Relaxed structures: Fm-3m Co2MnSi(110) on P4/mmm CoPt(001)

2 cells of Co2MnSi(110) on 6 of CoPt(001), with [001] along [100]; the film is strained by +1.7% and −4.1% in the plane and +1.3% along its normal. The learned potential PET-MAD placed the film on the substrate, for up to three pairs of terminations. DFT then relaxed up to 6 Å on each side of the interface, with the rest of the substrate held and the rest of the film rigid, and the same atoms of each slab alone.

The interface (48 Co, 12 Mn, 24 Pt and 12 Si atoms), relaxed in r2SCAN+rVV10:
96
Lattice="5.3438 0 0 0 8.0157 0 0 0 38.4" pbc="T T F"
Pt 1.336 1.336 6.712
Pt 4.008 1.336 6.712
Pt 1.336 4.008 6.712
Pt 4.008 4.008 6.712
Pt 1.336 6.68 6.712
Pt 4.008 6.68 6.712
Co 0 0 8.567
Co 2.672 0 8.567
Co 0 2.672 8.567
Co 2.672 2.672 8.567
Co 0 5.344 8.567
Co 2.672 5.344 8.567
Pt 1.336 1.336 10.423
Pt 4.008 1.336 10.423
Pt 1.336 4.008 10.423
Pt 4.008 4.008 10.423
Pt 1.336 6.68 10.423
Pt 4.008 6.68 10.423
Co 0 0 12.278
Co 2.672 0 12.278
Co 0 2.672 12.278
Co 2.672 2.672 12.278
Co 0 5.344 12.278
Co 2.672 5.344 12.278
Pt 1.336 1.336 14.134
Pt 4.008 1.336 14.134
Pt 1.336 4.008 14.134
Pt 4.008 4.008 14.134
Pt 1.336 6.68 14.134
Pt 4.008 6.68 14.134
Co -0.001 0.041 15.984
Co 2.671 0.029 15.986
Co 0 2.673 16.004
Co 2.673 2.673 16.016
Co 0 5.306 15.984
Co 2.672 5.316 15.986
Pt 1.321 6.681 17.762
Pt 4.025 6.681 17.762
Pt 1.336 1.344 17.911
Pt 4.008 1.344 17.912
Pt 1.336 4.004 17.912
Pt 4.01 4.003 17.912
Co 2.674 5.493 19.589
Co 2.673 7.872 19.59
Co 0.005 5.415 19.718
Co 0.004 7.949 19.716
Co 2.664 2.676 19.774
Co 5.337 2.67 19.773
Co 1.301 6.698 21.541
Co 4.012 6.698 21.538
Co 1.284 2.694 21.747
Co 4.03 2.693 21.744
Mn 2.654 0.73 21.751
Mn 2.654 4.654 21.759
Si 5.327 0.707 21.907
Si 5.327 4.678 21.916
Si 2.657 6.702 23.7
Mn 5.328 6.702 23.691
Co 1.333 0.687 23.777
Co 3.979 0.687 23.776
Si 2.656 2.693 23.793
Mn 5.328 2.694 23.795
Co 1.333 4.702 23.781
Co 3.978 4.701 23.78
Co 1.318 6.705 25.737
Co 3.995 6.705 25.737
Mn 2.656 0.687 25.776
Si 5.328 0.688 25.766
Co 1.322 2.697 25.777
Co 3.99 2.697 25.776
Mn 2.656 4.708 25.778
Si 5.328 4.707 25.767
Co 1.32 0.681 27.76
Co 3.992 0.681 27.76
Si 2.656 2.685 27.76
Mn 5.328 2.685 27.76
Co 1.32 4.689 27.76
Co 3.992 4.689 27.76
Si 2.656 6.693 27.76
Mn 5.328 6.693 27.76
Mn 2.656 0.681 29.756
Si 5.328 0.681 29.756
Co 1.32 2.685 29.756
Co 3.992 2.685 29.756
Mn 2.656 4.689 29.756
Si 5.328 4.689 29.756
Co 1.32 6.693 29.756
Co 3.992 6.693 29.756
Co 1.32 0.681 31.753
Co 3.992 0.681 31.753
Si 2.656 2.685 31.753
Mn 5.328 2.685 31.753
Co 1.32 4.689 31.753
Co 3.992 4.689 31.753
Si 2.656 6.693 31.753
Mn 5.328 6.693 31.753

The strained slab of Fm-3m Co2MnSi(110) alone (24 Co, 12 Mn and 12 Si atoms), relaxed in r2SCAN+rVV10:
48
Lattice="5.3438 0 0 0 8.0157 0 0 0 23.04" pbc="T T F"
Mn 2.661 0.674 6.45
Mn 2.661 4.682 6.45
Co 1.268 2.678 6.548
Co 4.054 2.678 6.548
Co 1.268 6.686 6.548
Co 4.054 6.686 6.548
Si 5.333 0.674 6.611
Si 5.333 4.682 6.611
Co 1.34 0.674 8.535
Co 3.982 0.674 8.535
Si 2.661 2.678 8.498
Mn 5.333 2.678 8.544
Co 1.34 4.682 8.535
Co 3.982 4.682 8.535
Si 2.661 6.686 8.498
Mn 5.333 6.686 8.544
Mn 2.661 0.674 10.529
Si 5.333 0.674 10.517
Co 1.329 2.678 10.527
Co 3.993 2.678 10.527
Mn 2.661 4.682 10.529
Si 5.333 4.682 10.517
Co 1.329 6.686 10.527
Co 3.993 6.686 10.527
Co 1.325 0.674 12.518
Co 3.997 0.674 12.518
Si 2.661 2.678 12.518
Mn 5.333 2.678 12.518
Co 1.325 4.682 12.518
Co 3.997 4.682 12.518
Si 2.661 6.686 12.518
Mn 5.333 6.686 12.518
Mn 2.661 0.674 14.515
Si 5.333 0.674 14.515
Co 1.325 2.678 14.515
Co 3.997 2.678 14.515
Mn 2.661 4.682 14.515
Si 5.333 4.682 14.515
Co 1.325 6.686 14.515
Co 3.997 6.686 14.515
Co 1.325 0.674 16.511
Co 3.997 0.674 16.511
Si 2.661 2.678 16.511
Mn 5.333 2.678 16.511
Co 1.325 4.682 16.511
Co 3.997 4.682 16.511
Si 2.661 6.686 16.511
Mn 5.333 6.686 16.511

The interface (48 Co, 12 Mn, 24 Pt and 12 Si atoms), relaxed in r2SCAN+rVV10:
96
Lattice="5.3438 0 0 0 8.0157 0 0 0 38.4" pbc="T T F"
Co 0 0 6.61
Co 2.672 0 6.61
Co 0 2.672 6.61
Co 2.672 2.672 6.61
Co 0 5.344 6.61
Co 2.672 5.344 6.61
Pt 1.336 1.336 8.466
Pt 4.008 1.336 8.466
Pt 1.336 4.008 8.466
Pt 4.008 4.008 8.466
Pt 1.336 6.68 8.466
Pt 4.008 6.68 8.466
Co 0 0 10.321
Co 2.672 0 10.321
Co 0 2.672 10.321
Co 2.672 2.672 10.321
Co 0 5.344 10.321
Co 2.672 5.344 10.321
Pt 1.336 1.336 12.177
Pt 4.008 1.336 12.177
Pt 1.336 4.008 12.177
Pt 4.008 4.008 12.177
Pt 1.336 6.68 12.177
Pt 4.008 6.68 12.177
Co 0 0 14.032
Co 2.672 0 14.032
Co 0 2.672 14.032
Co 2.672 2.672 14.032
Co 0 5.344 14.032
Co 2.672 5.344 14.032
Pt 4.008 1.333 15.843
Pt 1.336 1.338 15.875
Pt 1.336 4.008 15.928
Pt 4.008 3.999 15.86
Pt 1.336 6.676 15.91
Pt 4.008 6.686 15.851
Co 2.702 0.038 17.742
Co 5.313 0.038 17.743
Co 2.794 5.353 17.725
Co 5.223 5.353 17.725
Co 2.729 2.615 17.756
Co 5.287 2.616 17.756
Pt 1.337 4.028 19.333
Pt 1.336 6.662 19.403
Pt 1.335 1.338 19.638
Pt 4.007 1.313 19.599
Pt 4.008 6.685 19.643
Pt 4.008 4.003 19.698
Co 2.681 5.546 21.624
Co 5.333 5.546 21.625
Mn 1.334 7.6 21.738
Co 2.723 1.574 21.786
Co 5.29 1.574 21.786
Mn 1.334 3.528 21.77
Si 4.006 7.575 21.899
Si 4.006 3.564 22.003
Si 1.335 5.569 23.734
Mn 4.006 5.567 23.723
Si 1.335 1.553 23.798
Mn 4.006 1.554 23.817
Co 0.023 3.563 23.823
Co 2.646 3.563 23.823
Co 0.014 7.566 23.787
Co 2.655 7.566 23.787
Co 0.003 1.555 25.796
Co 2.666 1.555 25.796
Mn 1.335 3.564 25.814
Si 4.006 3.565 25.795
Co 2.67 5.564 25.765
Co 5.342 5.564 25.765
Mn 1.335 7.563 25.793
Si 4.006 7.56 25.782
Si 1.334 1.547 27.782
Mn 4.006 1.547 27.782
Co 2.67 3.551 27.782
Co 5.342 3.551 27.782
Si 1.334 5.555 27.782
Mn 4.006 5.555 27.782
Co 2.67 7.559 27.782
Co 5.342 7.559 27.782
Co 2.67 1.547 29.779
Co 5.342 1.547 29.779
Mn 1.334 3.551 29.779
Si 4.006 3.551 29.779
Co 2.67 5.555 29.779
Co 5.342 5.555 29.779
Mn 1.334 7.559 29.779
Si 4.006 7.559 29.779
Si 1.334 1.547 31.775
Mn 4.006 1.547 31.775
Co 2.67 3.551 31.775
Co 5.342 3.551 31.775
Si 1.334 5.555 31.775
Mn 4.006 5.555 31.775
Co 2.67 7.559 31.775
Co 5.342 7.559 31.775
